Relaxed structures: Ni(001) on ZrO2(100) (polar orthorhombic hafnia structure)

The metal film is strained to fit the substrate, and the learned potential PET-MAD placed it. DFT then relaxed the substrate's upper half and the film's two nearest planes, with the rest of the film rigid.

The substrate's slab alone (32 O and 16 Zr atoms), relaxed in r2SCAN+rVV10:
48
Lattice="5.0613 5.0843 0 -5.0613 5.0843 0 0 0 27.794" pbc="T T F"
O 0.03 1.287 5.5
O 0.03 6.371 5.5
O -2.561 4.002 5.714
O 2.501 4.002 5.714
Zr 1.214 2.564 6.45
Zr 1.214 7.648 6.45
Zr -1.223 5.182 6.616
Zr 3.838 5.182 6.616
O -2.308 6.746 7.29
O 2.753 6.746 7.29
O 0.113 3.856 7.591
O 0.113 8.941 7.591
O 0.116 1.322 8.09
O 0.116 6.407 8.09
O -2.267 4.3 8.458
O 2.794 4.3 8.458
Zr -1.218 2.582 9.055
Zr -1.218 7.666 9.055
Zr -3.897 5.119 9.337
Zr 1.164 5.119 9.337
O -2.884 6.916 9.902
O 2.177 6.916 9.902
O -0.193 3.813 10.425
O -0.193 8.898 10.425
O -0.193 1.271 10.615
O -0.193 6.356 10.615
O -2.868 4.337 11.105
O 2.193 4.337 11.105
Zr 1.165 2.571 11.699
Zr 1.165 7.655 11.699
Zr -1.221 5.112 11.976
Zr 3.84 5.112 11.976
O -2.277 6.817 12.58
O 2.784 6.817 12.58
O 0.116 3.861 12.944
O 0.116 8.946 12.944
O 0.109 1.308 13.447
O 0.109 6.393 13.447
O -2.315 4.186 13.733
O 2.746 4.185 13.733
Zr -1.225 2.631 14.419
Zr -1.225 7.715 14.419
Zr -3.847 5.098 14.579
Zr 1.214 5.098 14.579
O -2.559 6.532 15.32
O 2.502 6.532 15.32
O 0.027 3.823 15.531
O 0.027 8.908 15.531

The strained film alone (36 Ni atoms), relaxed in r2SCAN+rVV10:
36
Lattice="5.0613 5.0843 0 -5.0613 5.0843 0 0 0 27.794" pbc="T T F"
Ni 0.119 1.616 17.708
Ni -1.568 3.311 17.708
Ni 1.806 3.311 17.708
Ni -3.255 5.006 17.708
Ni 0.119 5.006 17.708
Ni 3.493 5.006 17.708
Ni -1.568 6.701 17.708
Ni 1.806 6.701 17.708
Ni 0.119 8.395 17.708
Ni -1.568 1.616 19.436
Ni -3.255 3.311 19.436
Ni 0.119 3.311 19.436
Ni -4.942 5.006 19.436
Ni -1.568 5.006 19.436
Ni 1.806 5.006 19.436
Ni -3.255 6.701 19.436
Ni 0.119 6.701 19.436
Ni -1.568 8.396 19.436
Ni 0.119 1.616 21.244
Ni -1.569 3.311 21.244
Ni 1.806 3.311 21.244
Ni -3.256 5.005 21.244
Ni 0.119 5.005 21.244
Ni 3.493 5.005 21.244
Ni -1.569 6.7 21.244
Ni 1.806 6.7 21.244
Ni 0.119 8.395 21.244
Ni -1.569 1.616 22.977
Ni -3.256 3.311 22.977
Ni 0.119 3.311 22.977
Ni -4.943 5.005 22.977
Ni -1.569 5.005 22.977
Ni 1.806 5.005 22.977
Ni -3.256 6.7 22.977
Ni 0.119 6.7 22.977
Ni -1.568 8.395 22.977
